Relaxed surfaces of HfZnGa2 (I4/mmm)

Miller indices refer to the conventional cell with roughly a = 4.0 Å, c = 16.7 Å. A slab's termination, or an adsorbate's site, needn't be the most stable one. Unless it was free, the lattice is the bulk crystal's, which may come from another functional.

A (114) slab (16 Ga, 8 Hf and 8 Zn atoms), relaxed in RPBE:
32
Lattice="5.7471 0 0 2.8735 10.2395 0 0 0 22.3016" pbc="T T F"
Ga 4.26 9.223 7.246
Ga 7.234 9.223 7.246
Zn 2.874 6.901 7.264
Zn 2.874 2.159 7.414
Ga 1.337 4.284 7.633
Ga 4.41 4.284 7.633
Hf 5.747 1.495 7.765
Hf 5.747 6.886 7.903
Hf 2.874 0.125 9.45
Hf 2.874 5.447 9.856
Ga 1.408 2.732 9.981
Ga 4.339 2.732 9.981
Ga 4.258 7.93 9.98
Ga 7.237 7.93 9.98
Zn 5.747 0.166 10.18
Zn 5.747 5.139 10.162
Zn 2.874 3.622 12.121
Zn 5.747 8.889 12.14
Ga 1.465 1.056 12.321
Ga 4.282 1.056 12.321
Ga 4.258 6.097 12.322
Ga 7.237 6.097 12.322
Hf 2.874 8.58 12.445
Hf 5.747 3.663 12.851
Hf 5.747 7.142 14.398
Hf 2.874 2.293 14.537
Ga 4.41 9.744 14.668
Ga 7.084 9.744 14.668
Zn 5.747 1.629 14.887
Zn 2.874 7.127 15.038
Ga 1.487 4.804 15.056
Ga 4.26 4.804 15.056

A (114) slab with H added as an adsorbate (32 Ga, 1 H, 16 Hf and 16 Zn atoms), relaxed in RPBE with the first 32 atoms held:
65
Lattice="2.8735 10.2395 0 -11.4941 0 0 0 0 22.3016" pbc="T T F"
Zn -8.621 6.901 6.014
Zn -2.874 6.901 6.014
Ga -7.234 9.223 5.996
Ga -4.26 9.223 5.996
Ga -1.487 9.223 5.996
Ga 1.487 9.223 5.996
Zn -8.621 2.159 6.164
Zn -2.874 2.159 6.164
Ga -10.157 4.284 6.383
Ga -7.084 4.284 6.383
Ga -4.41 4.284 6.383
Ga -1.337 4.284 6.383
Hf -5.747 1.495 6.515
Hf 0 1.495 6.515
Hf -5.747 6.886 6.653
Hf 0 6.886 6.653
Hf -8.621 0.125 8.2
Hf -2.874 0.125 8.2
Hf -8.621 5.447 8.606
Hf -2.874 5.447 8.606
Ga -10.086 2.732 8.731
Ga -7.155 2.732 8.731
Ga -4.339 2.732 8.731
Ga -1.408 2.732 8.731
Ga -7.237 7.93 8.73
Ga -4.258 7.93 8.73
Ga -1.489 7.93 8.73
Ga 1.489 7.93 8.73
Zn -5.747 0.166 8.93
Zn 0 0.166 8.93
Zn -5.747 5.139 8.912
Zn 0 5.139 8.912
Zn -8.637 3.618 10.906
Zn -2.898 3.627 10.869
Zn -5.736 8.889 10.9
Zn 0.009 8.908 10.882
Ga -7.219 6.128 11.045
Ga 1.483 6.095 11.048
Ga -1.444 1.049 11.069
Ga -10.021 1.082 11.068
Ga -7.204 1.071 11.084
Ga -4.271 1.081 11.056
Ga -4.251 6.104 11.071
Ga -1.481 6.109 11.056
Hf -8.618 8.566 11.209
Hf -2.857 8.581 11.197
Hf -5.777 3.68 11.541
Hf -0.042 3.654 11.536
Hf 0.006 7.171 13.129
Hf -5.736 7.118 13.165
Hf -2.813 2.287 13.28
Hf -8.517 2.333 13.393
Ga -7.036 9.765 13.392
Ga -4.377 9.76 13.425
Ga -1.308 9.765 13.408
Ga 1.373 9.758 13.437
Zn -5.682 1.664 13.624
Zn 0.052 1.653 13.623
Ga -10.001 4.819 13.682
Ga -4.239 4.771 13.788
Ga -1.459 4.815 13.772
Zn -8.61 7.098 13.783
Zn -2.87 7.114 13.772
Ga -7.199 4.755 13.892
H -7.606 3.253 14.923

A (114) slab with H added as an adsorbate (32 Ga, 1 H, 16 Hf and 16 Zn atoms), relaxed in RPBE with the first 32 atoms held:
65
Lattice="2.8735 10.2395 0 -11.4941 0 0 0 0 22.3016" pbc="T T F"
Zn -8.621 6.901 6.014
Zn -2.874 6.901 6.014
Ga -7.234 9.223 5.996
Ga -4.26 9.223 5.996
Ga -1.487 9.223 5.996
Ga 1.487 9.223 5.996
Zn -8.621 2.159 6.164
Zn -2.874 2.159 6.164
Ga -10.157 4.284 6.383
Ga -7.084 4.284 6.383
Ga -4.41 4.284 6.383
Ga -1.337 4.284 6.383
Hf -5.747 1.495 6.515
Hf 0 1.495 6.515
Hf -5.747 6.886 6.653
Hf 0 6.886 6.653
Hf -8.621 0.125 8.2
Hf -2.874 0.125 8.2
Hf -8.621 5.447 8.606
Hf -2.874 5.447 8.606
Ga -10.086 2.732 8.731
Ga -7.155 2.732 8.731
Ga -4.339 2.732 8.731
Ga -1.408 2.732 8.731
Ga -7.237 7.93 8.73
Ga -4.258 7.93 8.73
Ga -1.489 7.93 8.73
Ga 1.489 7.93 8.73
Zn -5.747 0.166 8.93
Zn 0 0.166 8.93
Zn -5.747 5.139 8.912
Zn 0 5.139 8.912
Zn -8.629 3.627 10.897
Zn -2.909 3.637 10.868
Zn -5.762 8.899 10.893
Zn -0.014 8.865 10.901
Ga -1.473 1.057 11.048
Ga -4.285 1.044 11.064
Ga -10.048 1.086 11.072
Ga -7.225 1.063 11.051
Ga -7.217 6.106 11.051
Ga -4.258 6.102 11.066
Ga -1.479 6.13 11.073
Ga 1.504 6.091 11.087
Hf -8.632 8.582 11.184
Hf -2.893 8.599 11.177
Hf -0.049 3.671 11.5
Hf -5.759 3.658 11.642
Hf -5.739 7.14 13.153
Hf 0.049 7.118 13.187
Hf -8.554 2.252 13.318
Hf -2.886 2.288 13.272
Ga -4.414 9.726 13.431
Ga -1.318 9.703 13.429
Ga -7.086 9.791 13.412
Ga 1.35 9.801 13.384
Zn -5.722 1.584 13.633
Zn 0.009 1.703 13.657
Ga -10.094 4.538 13.793
Ga -7.279 4.83 13.785
Ga -4.241 4.811 13.801
Ga -1.501 4.78 13.771
Zn -2.849 7.137 13.772
Zn -8.505 7.245 13.76
H 1.462 6.435 14.464

A (114) slab with H added as an adsorbate (32 Ga, 1 H, 16 Hf and 16 Zn atoms), relaxed in RPBE with the first 32 atoms held:
65
Lattice="2.8735 10.2395 0 -11.4941 0 0 0 0 22.3016" pbc="T T F"
Zn -8.621 6.901 6.014
Zn -2.874 6.901 6.014
Ga -7.234 9.223 5.996
Ga -4.26 9.223 5.996
Ga -1.487 9.223 5.996
Ga 1.487 9.223 5.996
Zn -8.621 2.159 6.164
Zn -2.874 2.159 6.164
Ga -10.157 4.284 6.383
Ga -7.084 4.284 6.383
Ga -4.41 4.284 6.383
Ga -1.337 4.284 6.383
Hf -5.747 1.495 6.515
Hf 0 1.495 6.515
Hf -5.747 6.886 6.653
Hf 0 6.886 6.653
Hf -8.621 0.125 8.2
Hf -2.874 0.125 8.2
Hf -8.621 5.447 8.606
Hf -2.874 5.447 8.606
Ga -10.086 2.732 8.731
Ga -7.155 2.732 8.731
Ga -4.339 2.732 8.731
Ga -1.408 2.732 8.731
Ga -7.237 7.93 8.73
Ga -4.258 7.93 8.73
Ga -1.489 7.93 8.73
Ga 1.489 7.93 8.73
Zn -5.747 0.166 8.93
Zn 0 0.166 8.93
Zn -5.747 5.139 8.912
Zn 0 5.139 8.912
Zn -8.58 3.631 10.867
Zn -2.84 3.62 10.912
Zn -5.742 8.867 10.897
Zn -0.001 8.934 10.882
Ga -4.266 6.123 11.044
Ga -1.471 6.093 11.047
Ga -10.011 1.03 11.058
Ga -7.196 1.076 11.061
Ga -4.288 1.093 11.077
Ga -1.464 1.094 11.07
Ga -7.235 6.109 11.067
Ga 1.49 6.122 11.058
Hf -8.619 8.589 11.183
Hf -2.868 8.561 11.226
Hf -5.71 3.683 11.53
Hf 0.071 3.654 11.539
Hf -0.004 7.179 13.126
Hf -5.745 7.111 13.169
Hf -8.671 2.293 13.274
Hf -2.963 2.332 13.401
Ga -7.096 9.721 13.44
Ga -4.431 9.77 13.396
Ga -1.368 9.809 13.42
Ga 1.302 9.756 13.402
Zn -0.028 1.626 13.589
Zn -5.813 1.691 13.648
Ga -1.473 4.817 13.683
Ga -10.018 4.826 13.773
Ga -7.246 4.772 13.788
Zn -8.613 7.13 13.778
Zn -2.878 7.084 13.783
Ga -4.287 4.754 13.887
H -3.879 3.258 14.919
